Relaxed structures from a DFT study of F on C's site in SiC (P63mc); 4H polytype, hexagonal (h) C site, neutral, F relaxed off the site

They can include metastable forms, forms that only their symmetry keeps from distorting, and reference structures, such as a clean host or a free molecule. Many lattices were held, and may come from another functional.

A supercell with the defect (35 C, 1 F and 36 Si atoms, net moment 1 μB), relaxed in r2SCAN:
72
Lattice="9.228 0 0 4.614 7.9917 0 0 0 10.0714" pbc="T T T"
Si 6.158 5.332 0.018
Si 10.754 7.985 0.005
C 1.616 2.71 1.822
C 3.07 0.007 1.89
C 4.63 2.672 1.879
C 7.661 2.682 1.891
C 3.091 5.338 1.879
C 6.169 5.338 1.913
C 9.23 5.319 1.89
C 4.614 7.959 1.892
C 10.757 7.987 1.891
Si 9.262 1.796 1.972
Si 3.102 1.789 2.5
Si 6.15 1.769 2.517
Si 4.627 4.448 2.517
Si 7.697 4.428 2.544
Si 10.79 4.457 2.5
Si 6.144 7.117 2.544
Si 9.215 7.097 2.517
Si 12.297 7.106 2.518
F 9.815 2.115 4.055
C 6.109 1.734 4.402
C 3.136 1.785 4.405
C 4.626 4.448 4.413
C 7.712 4.351 4.439
C 10.804 4.488 4.404
C 9.176 7.074 4.408
C 12.246 7.089 4.403
C 6.085 7.168 4.437
Si 3.049 0.007 5.039
Si 4.649 2.672 5.038
Si 1.754 2.789 5.041
Si 6.157 5.332 5.046
Si 9.221 5.301 5.039
Si 3.1 5.355 5.038
Si 10.71 7.96 5.031
Si 9.06 0.034 5.124
Si 7.635 2.503 5.123
C 3.071 0 6.918
C 4.618 2.664 6.92
C 10.752 2.656 6.878
C 3.078 5.332 6.92
C 6.153 5.329 6.928
C 9.225 5.324 6.918
C 10.75 7.984 6.919
C 7.663 2.653 6.981
C 13.819 7.975 6.982
Si 1.531 0.873 7.542
Si 3.088 3.559 7.543
Si 9.212 3.554 7.542
Si 4.606 0.887 7.556
Si 7.667 0.875 7.589
Si 6.143 3.562 7.576
Si 4.618 6.204 7.576
Si 7.689 6.216 7.557
Si 10.761 6.211 7.556
C 1.549 0.886 9.421
C 4.611 0.891 9.449
C 3.087 3.559 9.415
C 9.232 3.564 9.421
C 10.766 6.213 9.449
C 7.664 0.874 9.458
C 6.151 3.562 9.457
C 4.621 6.211 9.458
C 7.693 6.218 9.451
Si 1.545 2.668 10.023
Si 3.073 0.003 10.067
Si 9.226 0.018 10.06
Si 4.619 2.67 10.064
Si 7.704 2.655 10.06
Si 3.084 5.33 10.064
Si 9.228 5.325 10.067

A supercell with the defect (127 C, 1 F and 128 Si atoms, net moment 1 μB), relaxed in r2SCAN:
256
Lattice="12.304 0 0 6.152 10.6556 0 0 0 20.1428" pbc="T T T"
Si 9.238 5.324 0.004
Si 7.692 8.001 0.004
Si 10.767 7.992 0
C 1.611 2.706 1.828
C 3.071 0.01 1.891
C 6.146 0 1.887
C 4.634 2.675 1.876
C 7.695 2.664 1.882
C 10.729 2.676 1.885
C 3.095 5.34 1.875
C 6.166 5.336 1.886
C 9.243 5.325 1.899
C 12.31 5.318 1.891
C 4.617 7.996 1.882
C 7.695 8.005 1.899
C 10.766 7.992 1.889
C 13.839 7.987 1.887
C 6.144 10.617 1.885
C 15.372 10.651 1.883
Si 12.331 1.791 1.963
Si 3.107 1.792 2.501
Si 6.161 1.779 2.51
Si 9.218 1.766 2.522
Si 4.63 4.449 2.511
Si 7.702 4.439 2.517
Si 10.777 4.421 2.539
Si 13.871 4.459 2.5
Si 6.157 7.114 2.517
Si 9.229 7.105 2.522
Si 12.302 7.097 2.518
Si 15.387 7.11 2.51
Si 7.679 9.787 2.539
Si 10.759 9.769 2.518
Si 13.831 9.761 2.515
Si 16.904 9.764 2.522
F 12.904 2.126 4.107
C 9.163 1.733 4.409
C 3.157 1.795 4.406
C 6.164 1.771 4.408
C 10.805 4.33 4.436
C 7.702 4.434 4.413
C 4.64 4.455 4.411
C 13.899 4.502 4.406
C 6.153 7.118 4.413
C 9.221 7.1 4.418
C 12.288 7.079 4.413
C 15.382 7.117 4.407
C 13.799 9.743 4.411
C 16.849 9.733 4.409
C 10.736 9.767 4.414
C 7.613 9.857 4.436
Si 3.052 0.018 5.041
Si 4.67 2.678 5.037
Si 7.681 2.661 5.04
Si 6.173 5.34 5.035
Si 9.251 5.293 5.039
Si 12.308 5.298 5.041
Si 3.115 5.37 5.037
Si 7.671 8.029 5.039
Si 10.755 7.985 5.036
Si 13.825 7.974 5.034
Si 16.911 7.986 5.04
Si 15.324 10.623 5.037
Si 12.279 10.65 5.034
Si 12.113 0.044 5.12
Si 10.708 2.476 5.12
Si 1.781 2.805 5.053
C 3.068 0.005 6.926
C 4.62 2.668 6.925
C 7.685 2.661 6.929
C 13.834 2.659 6.888
C 3.082 5.331 6.925
C 6.156 5.33 6.925
C 9.23 5.321 6.926
C 12.304 5.318 6.926
C 7.685 7.997 6.926
C 10.76 7.988 6.924
C 13.834 7.984 6.923
C 16.913 7.988 6.929
C 15.365 10.647 6.93
C 12.293 10.653 6.923
C 10.742 2.649 6.983
C 18.431 10.642 6.983
Si 1.525 0.877 7.552
Si 4.608 0.888 7.556
Si 7.678 0.883 7.559
Si 10.744 0.875 7.6
Si 12.288 3.546 7.552
Si 3.085 3.557 7.558
Si 6.154 3.555 7.561
Si 9.215 3.552 7.573
Si 4.618 6.216 7.561
Si 7.693 6.217 7.552
Si 10.764 6.211 7.555
Si 13.839 6.21 7.556
Si 6.146 8.868 7.573
Si 9.223 8.88 7.555
Si 12.296 8.875 7.554
Si 15.37 8.871 7.559
C 1.528 0.888 9.444
C 4.607 0.886 9.447
C 3.067 3.546 9.444
C 12.299 3.543 9.445
C 7.688 6.214 9.447
C 10.762 6.21 9.448
C 13.837 6.21 9.447
C 9.222 8.878 9.448
C 12.298 8.875 9.447
C 7.681 0.884 9.452
C 10.749 0.878 9.477
C 6.146 3.551 9.452
C 9.215 3.551 9.462
C 4.611 6.211 9.452
C 6.145 8.868 9.462
C 15.373 8.873 9.452
Si 4.611 2.661 10.072
Si 7.683 2.661 10.079
Si 10.757 2.66 10.078
Si 13.835 2.66 10.074
Si 6.151 5.327 10.075
Si 9.223 5.327 10.077
Si 12.3 5.323 10.071
Si 15.376 5.326 10.072
Si 7.687 7.988 10.077
Si 10.761 7.989 10.071
Si 13.836 7.987 10.072
Si 16.912 7.986 10.079
Si 15.367 10.648 10.084
Si 18.448 10.649 10.078
Si 9.222 10.654 10.07
Si 12.297 10.652 10.072
C 3.072 -0.001 11.956
C 4.611 2.663 11.957
C 7.686 2.662 11.963
C 10.763 2.664 11.962
C 13.84 2.662 11.957
C 3.074 5.326 11.957
C 6.152 5.327 11.96
C 9.226 5.328 11.962
C 12.302 5.325 11.956
C 7.689 7.99 11.962
C 10.763 7.99 11.957
C 13.838 7.989 11.958
C 16.914 7.989 11.963
C 6.151 10.653 11.962
C 12.3 10.653 11.958
C 15.373 10.651 11.966
Si 3.075 1.776 12.588
Si 6.15 1.774 12.59
Si 9.226 1.775 12.592
Si 12.303 1.775 12.59
Si 4.614 4.44 12.589
Si 7.69 4.44 12.592
Si 10.765 4.44 12.591
Si 13.841 4.439 12.588
Si 6.152 7.104 12.592
Si 9.228 7.104 12.592
Si 12.302 7.103 12.588
Si 15.377 7.103 12.59
Si 7.689 9.767 12.591
Si 10.764 9.766 12.588
Si 13.837 9.765 12.592
Si 16.916 9.766 12.592
C 3.079 1.778 14.479
C 6.154 1.776 14.48
C 9.23 1.777 14.481
C 12.306 1.778 14.48
C 4.618 4.442 14.481
C 7.693 4.442 14.483
C 10.768 4.442 14.482
C 13.845 4.443 14.479
C 6.155 7.106 14.483
C 9.231 7.106 14.483
C 12.305 7.106 14.479
C 15.381 7.107 14.48
C 7.693 9.769 14.482
C 10.768 9.768 14.479
C 13.841 9.768 14.481
C 16.919 9.769 14.481
Si 0.001 0.001 15.104
Si 3.079 0 15.102
Si 6.152 0 15.105
Si 9.226 -0.001 15.102
Si 1.54 2.666 15.102
Si 4.618 2.664 15.102
Si 7.691 2.664 15.105
Si 10.767 2.665 15.104
Si 3.078 5.331 15.102
Si 6.155 5.33 15.107
Si 9.23 5.33 15.107
Si 12.305 5.331 15.101
Si 4.615 7.993 15.105
Si 7.692 7.993 15.107
Si 10.767 7.993 15.106
Si 13.842 7.992 15.105
C 0.002 0.001 16.988
C 3.082 0 16.984
C 6.153 0 16.992
C 1.543 2.667 16.986
C 4.621 2.665 16.985
C 7.693 2.664 16.99
C 10.767 2.665 16.988
C 3.08 5.334 16.985
C 6.158 5.331 16.992
C 9.231 5.33 16.993
C 12.307 5.333 16.984
C 4.616 7.994 16.99
C 7.694 7.993 16.993
C 10.768 7.993 16.993
C 13.843 7.993 16.992
C 15.378 10.654 16.985
Si 1.544 0.886 17.61
Si 4.615 0.889 17.62
Si 7.69 0.888 17.621
Si 10.762 0.885 17.613
Si 3.086 3.557 17.609
Si 6.157 3.554 17.62
Si 9.229 3.554 17.621
Si 12.305 3.558 17.61
Si 4.619 6.218 17.621
Si 7.695 6.218 17.628
Si 10.769 6.216 17.624
Si 13.844 6.216 17.62
Si 6.154 8.879 17.621
Si 9.23 8.881 17.624
Si 12.305 8.88 17.624
Si 15.38 8.88 17.621
C 1.553 0.883 19.494
C 4.615 0.891 19.515
C 7.687 0.887 19.515
C 10.749 0.878 19.498
C 3.094 3.562 19.489
C 6.16 3.556 19.512
C 9.23 3.552 19.509
C 12.307 3.567 19.494
C 4.622 6.22 19.512
C 7.699 6.22 19.525
C 10.77 6.216 19.519
C 13.845 6.215 19.515
C 6.154 8.881 19.509
C 9.231 8.882 19.519
C 12.304 8.879 19.518
C 15.378 8.876 19.515
Si 3.078 0.003 20.137
Si 6.151 0.002 20.14
Si 12.303 0.019 20.121
Si 1.548 2.67 20.092
Si 4.623 2.672 20.129
Si 7.697 2.666 20.136
Si 10.782 2.654 20.121
Si 3.087 5.331 20.129
Si 6.161 5.333 20.139
Si 12.308 5.327 20.137
Si 4.619 7.996 20.136
Si 13.843 7.989 20.14
Si 15.374 10.652 20.134

A supercell with the defect (35 C, 1 F and 36 Si atoms, net moment 1 μB), relaxed in HSE06 with r2SCAN's correction to the forces for the k-mesh:
72
Lattice="9.2062 0 0 4.6031 7.9728 0 0 0 10.0483" pbc="T T T"
Si 6.139 5.316 0.016
Si 10.725 7.963 0.002
C 1.612 2.701 1.815
C 3.061 0.006 1.884
C 4.619 2.665 1.871
C 7.643 2.674 1.882
C 3.084 5.324 1.871
C 6.155 5.324 1.906
C 9.208 5.305 1.884
C 4.603 7.938 1.882
C 10.73 7.966 1.884
Si 9.243 1.793 1.979
Si 3.097 1.785 2.492
Si 6.138 1.766 2.509
Si 4.618 4.438 2.509
Si 7.681 4.418 2.536
Si 10.767 4.447 2.492
Si 6.131 7.101 2.535
Si 9.195 7.081 2.51
Si 12.27 7.09 2.509
F 9.797 2.112 4.045
C 6.102 1.734 4.388
C 3.136 1.785 4.392
C 7.7 4.341 4.427
C 4.621 4.442 4.4
C 10.784 4.483 4.391
C 9.159 7.062 4.396
C 12.222 7.079 4.389
C 6.072 7.16 4.425
Si 3.043 0.01 5.025
Si 4.642 2.668 5.023
Si 1.754 2.786 5.028
Si 3.096 5.346 5.023
Si 6.146 5.322 5.03
Si 9.201 5.29 5.025
Si 10.686 7.944 5.017
Si 9.037 0.044 5.109
Si 7.624 2.493 5.108
C 10.726 2.649 6.861
C 4.607 2.657 6.901
C 3.07 5.319 6.901
C 6.139 5.316 6.908
C 9.204 5.31 6.901
C 7.666 7.972 6.9
C 10.725 7.964 6.901
C 7.646 2.646 6.963
C 13.786 7.955 6.963
Si 1.525 0.868 7.523
Si 4.593 0.882 7.537
Si 3.078 3.548 7.523
Si 9.188 3.542 7.523
Si 7.668 6.198 7.538
Si 10.733 6.193 7.537
Si 7.646 0.87 7.57
Si 6.126 3.551 7.555
Si 4.604 6.186 7.555
C 1.537 0.878 9.399
C 4.592 0.882 9.424
C 7.639 0.866 9.436
C 3.074 3.545 9.39
C 6.128 3.548 9.432
C 9.202 3.547 9.399
C 4.604 6.189 9.432
C 7.668 6.197 9.427
C 10.733 6.191 9.424
Si 3.061 0 10.043
Si 9.2 0.01 10.033
Si 7.678 2.647 10.033
Si 1.539 2.66 9.996
Si 4.604 2.661 10.038
Si 3.072 5.314 10.038
Si 9.202 5.308 10.042

A supercell with the defect (35 C, 1 F and 36 Si atoms, net moment 1 μB), relaxed in PBEsol with r2SCAN's correction to the forces for the k-mesh:
72
Lattice="9.2371 0 0 4.6185 7.9995 0 0 0 10.0796" pbc="T T T"
Si 6.16 5.334 0.016
Si 10.761 7.991 0.003
C 1.616 2.71 1.814
C 3.074 0.005 1.89
C 4.635 2.674 1.876
C 7.678 2.682 1.887
C 3.094 5.342 1.876
C 6.174 5.342 1.909
C 9.239 5.325 1.89
C 4.622 7.973 1.887
C 10.769 7.994 1.889
Si 9.279 1.802 2.056
Si 3.109 1.791 2.497
Si 6.162 1.774 2.514
Si 7.705 4.437 2.539
Si 4.633 4.452 2.515
Si 10.803 4.463 2.497
Si 6.155 7.121 2.539
Si 9.23 7.107 2.517
Si 12.315 7.116 2.514
F 9.791 2.1 4.02
C 6.128 1.745 4.401
C 3.136 1.788 4.402
C 7.723 4.37 4.437
C 4.636 4.457 4.411
C 10.812 4.493 4.402
C 9.198 7.091 4.411
C 12.271 7.105 4.401
C 6.104 7.173 4.437
Si 3.058 0.008 5.041
Si 4.653 2.678 5.038
Si 1.75 2.79 5.048
Si 6.166 5.339 5.044
Si 9.232 5.314 5.041
Si 3.105 5.36 5.038
Si 10.731 7.975 5.035
Si 9.097 0.014 5.126
Si 7.637 2.541 5.126
C 4.621 2.664 6.921
C 10.758 2.655 6.887
C 6.158 5.333 6.929
C 9.234 5.328 6.922
C 12.315 5.335 6.921
C 7.692 7.998 6.922
C 10.763 7.991 6.924
C 7.671 2.658 6.986
C 13.835 7.979 6.986
Si 3.086 3.558 7.543
Si 1.531 0.87 7.551
Si 4.608 0.883 7.561
Si 7.674 0.874 7.591
Si 6.143 3.563 7.578
Si 9.218 3.555 7.551
Si 4.619 6.203 7.578
Si 7.693 6.218 7.562
Si 10.768 6.214 7.561
C 1.539 0.882 9.433
C 3.084 3.557 9.418
C 9.232 3.556 9.433
C 4.607 0.884 9.454
C 7.669 0.871 9.467
C 6.146 3.559 9.462
C 4.617 6.207 9.462
C 7.692 6.217 9.456
C 10.768 6.212 9.454
Si 1.547 2.67 10.025
Si 9.233 0.006 10.065
Si 4.617 2.668 10.069
Si 7.7 2.66 10.065
Si 3.08 5.331 10.069
Si 9.231 5.326 10.075
Si 7.689 7.998 10.075
